Relaxed structures: Fm-3m SnTe(100) on Pnma Cd2GeAs4(001)

5 cells of SnTe(100) on 2 of Cd2GeAs4(001), with [031] along [110]; the film is strained by +4.7% and +2.1% in the plane and −0.5% along its normal. The learned potential PET-MAD placed the film on the substrate, for up to three pairs of terminations. DFT then relaxed up to 6 Å on each side of the interface, with the rest of the substrate held and the rest of the film rigid, and the same atoms of each slab alone.

The interface (64 As, 32 Cd, 16 Ge, 35 Sn and 35 Te atoms), relaxed in r2SCAN+rVV10:
182
Lattice="7.2303 7.4164 0 -7.2303 7.4164 0 0 0 60.48" pbc="T T F"
As 0.278 3.782 7.597
As -6.958 7.347 7.594
As 0.272 7.347 7.594
As 0.278 11.199 7.597
Cd 2.626 3.703 8.74
Cd -4.605 7.417 8.73
Cd 2.626 7.417 8.73
Cd 2.626 11.12 8.74
Ge -0.465 1.857 8.903
As -0.747 5.564 8.942
Ge -0.465 9.273 8.903
As -0.747 12.981 8.942
As -2.85 9.269 9.476
As 4.38 9.269 9.476
As -4.309 5.564 10.646
As 2.921 5.564 10.646
As 0.808 1.851 11.021
As 0.808 9.267 11.021
Ge 0.538 5.564 11.053
Ge 0.538 12.98 11.053
Cd -2.917 3.505 11.674
Cd -2.922 7.627 11.675
Cd 4.308 7.627 11.675
Cd -2.917 10.922 11.674
As -0.329 3.625 12.248
As -0.329 11.041 12.248
As -0.333 7.5 12.25
As 6.898 7.5 12.25
As 3.29 3.61 14.129
As -3.94 7.514 14.129
As 3.29 7.514 14.129
As 3.29 11.027 14.129
Cd 0.666 3.518 14.701
Cd -6.564 7.607 14.701
Cd 0.666 7.607 14.701
Cd 0.666 10.934 14.701
Ge -3.039 5.562 15.305
Ge 4.191 5.562 15.305
As -2.787 9.271 15.375
As 4.443 9.271 15.375
As -0.675 5.562 15.844
As -0.675 12.979 15.844
As 0.675 1.854 16.87
As 0.675 9.271 16.87
As -4.444 5.562 17.338
As 2.787 5.562 17.338
Ge -4.191 9.271 17.409
Ge 3.039 9.271 17.409
Cd -0.666 3.898 18.012
Cd -0.666 7.226 18.012
Cd 6.564 7.226 18.012
Cd -0.666 11.315 18.012
As -3.29 3.806 18.585
As -3.29 7.318 18.585
As 3.94 7.318 18.585
As -3.29 11.223 18.585
As 0.325 3.806 20.494
As -6.905 7.318 20.494
As 0.325 7.318 20.494
As 0.325 11.223 20.494
Cd 2.949 3.898 21.066
Cd -4.281 7.226 21.066
Cd 2.949 7.226 21.066
Cd 2.949 11.315 21.066
Ge -0.576 1.854 21.67
As -0.828 5.562 21.741
Ge -0.576 9.271 21.67
As -0.828 12.979 21.741
As -2.94 9.271 22.209
As 4.29 9.271 22.209
As -4.29 5.562 23.235
As 2.94 5.562 23.235
As 0.828 1.854 23.703
As 0.828 9.271 23.703
Ge 0.576 5.562 23.774
Ge 0.576 12.979 23.774
Cd -2.949 3.518 24.377
Cd -2.949 7.607 24.377
Cd 4.281 7.607 24.377
Cd -2.949 10.934 24.377
As -0.325 3.61 24.95
As -0.325 7.514 24.95
As 6.905 7.515 24.95
As -0.325 11.027 24.95
As 3.248 3.579 26.796
As 3.243 7.491 26.792
As -3.917 7.457 26.872
As 3.301 11.035 26.868
Cd -6.53 7.67 27.423
Cd 0.689 10.907 27.427
Cd 0.622 3.493 27.473
Cd 0.624 7.557 27.468
Ge 4.236 5.542 27.89
As 4.465 9.217 27.996
As -2.787 9.274 28.031
Ge -3.014 5.531 28.104
As -0.629 13.009 28.447
As -0.658 5.519 28.696
As 0.68 1.838 29.691
As 0.768 9.203 29.674
As 2.838 5.545 29.884
As -4.407 5.518 30.144
Ge 3.17 9.184 30.067
Ge -4.15 9.258 30.068
Cd -0.779 11.2 30.454
Cd 6.494 7.179 30.743
Cd -0.743 7.312 30.822
Cd -0.488 3.925 31.002
As -3.285 11.247 31.215
As 3.888 7.219 31.291
As -3.286 3.674 31.369
As -3.355 7.375 31.378
Sn 1.848 11.17 33.269
Te 0.899 4.011 33.624
Sn 4.044 5.027 33.841
Te -0.331 14.161 33.759
Sn -0.156 6.771 33.948
Sn -4.473 8.15 33.933
Te -1.844 9.75 34.006
Sn -1.664 1.984 34.055
Te 2.504 8.435 34.117
Te -3.15 5.487 34.25
Te -1.753 2.371 37.019
Te -0.332 6.888 36.977
Sn -1.734 9.677 37.01
Te 3.987 5.377 37.104
Sn 2.558 8.154 37.114
Te 1.108 11.293 37.105
Sn -0.268 13.98 37.099
Sn 1.205 3.643 37.181
Sn -3.267 5.088 37.156
Te -4.682 8.341 37.155
Sn -1.772 2.368 40.287
Te 1.12 3.852 40.287
Te -3.218 5.335 40.287
Sn 4.013 5.335 40.287
Sn -0.326 6.818 40.287
Sn -4.664 8.302 40.287
Te 2.566 8.302 40.287
Te -1.772 9.785 40.287
Sn 1.12 11.268 40.287
Te -0.326 14.235 40.287
Te -1.772 2.368 43.44
Sn 1.12 3.852 43.44
Sn -3.218 5.335 43.44
Te 4.013 5.335 43.44
Te -0.326 6.818 43.44
Te -4.664 8.302 43.44
Sn 2.566 8.302 43.44
Sn -1.772 9.785 43.44
Te 1.12 11.268 43.44
Sn -0.326 14.235 43.44
Sn -1.772 2.368 46.592
Te 1.12 3.852 46.592
Te -3.218 5.335 46.592
Sn 4.013 5.335 46.592
Sn -0.326 6.818 46.592
Sn -4.664 8.302 46.592
Te 2.566 8.302 46.592
Te -1.772 9.785 46.592
Sn 1.12 11.268 46.592
Te -0.326 14.235 46.592
Te -1.806 2.158 49.884
Sn 1.118 3.864 49.915
Te 3.978 5.124 49.884
Sn -3.22 5.348 49.915
Te -0.36 6.607 49.884
Te -4.699 8.091 49.884
Sn 2.564 8.314 49.915
Sn -1.774 9.797 49.915
Te 1.086 11.057 49.884
Sn -0.328 14.247 49.915
Sn -1.766 2.486 52.853
Te 1.074 3.641 52.912
Te -3.264 5.124 52.912
Sn 4.018 5.453 52.853
Sn -0.32 6.936 52.853
Te 2.52 8.091 52.912
Sn -4.658 8.419 52.853
Te -1.818 9.574 52.912
Sn 1.126 11.386 52.853
Te -0.372 14.024 52.912

The strained slab of Fm-3m SnTe(100) alone (35 Sn and 35 Te atoms), relaxed in r2SCAN+rVV10:
70
Lattice="7.2303 7.4164 0 -7.2303 7.4164 0 0 0 32" pbc="T T F"
Te 1.149 3.535 6.531
Te -3.189 5.018 6.531
Te 2.595 7.985 6.531
Te -1.743 9.468 6.531
Te -0.297 13.918 6.531
Sn -1.69 2.386 6.592
Sn 4.095 5.352 6.592
Sn -0.243 6.835 6.592
Sn -4.582 8.319 6.592
Sn 1.203 11.286 6.592
Sn 1.2 3.768 9.537
Sn -3.138 5.251 9.537
Sn 2.646 8.217 9.537
Sn -1.692 9.701 9.537
Sn -0.246 14.15 9.537
Te -1.729 2.079 9.565
Te 4.055 5.046 9.565
Te -0.284 6.529 9.565
Te -4.622 8.013 9.565
Te 1.163 10.979 9.565
Sn -1.693 2.265 12.844
Te 1.199 3.749 12.844
Te -3.139 5.232 12.844
Sn 4.091 5.232 12.844
Sn -0.247 6.715 12.844
Sn -4.585 8.198 12.844
Te 2.645 8.198 12.844
Te -1.693 9.682 12.844
Sn 1.199 11.165 12.844
Te -0.247 14.132 12.844
Te -1.693 2.265 15.997
Sn 1.199 3.749 15.997
Sn -3.139 5.232 15.997
Te 4.091 5.232 15.997
Te -0.247 6.715 15.997
Te -4.585 8.198 15.997
Sn 2.645 8.198 15.997
Sn -1.693 9.682 15.997
Te 1.199 11.165 15.997
Sn -0.247 14.132 15.997
Sn -1.693 2.265 19.149
Te 1.199 3.749 19.149
Te -3.139 5.232 19.149
Sn 4.091 5.232 19.149
Sn -0.247 6.715 19.149
Sn -4.585 8.198 19.149
Te 2.645 8.198 19.149
Te -1.693 9.682 19.149
Sn 1.199 11.165 19.149
Te -0.247 14.132 19.149
Te -1.728 2.054 22.441
Te 4.056 5.021 22.441
Te -0.282 6.504 22.441
Te -4.62 7.988 22.441
Te 1.164 10.954 22.441
Sn 1.196 3.761 22.472
Sn -3.142 5.244 22.472
Sn 2.643 8.211 22.472
Sn -1.696 9.694 22.472
Sn -0.25 14.144 22.472
Sn -1.688 2.383 25.41
Sn 4.096 5.35 25.41
Sn -0.242 6.833 25.41
Sn -4.58 8.316 25.41
Sn 1.204 11.283 25.41
Te 1.152 3.538 25.469
Te -3.186 5.021 25.469
Te 2.598 7.987 25.469
Te -1.74 9.471 25.469
Te -0.294 13.921 25.469
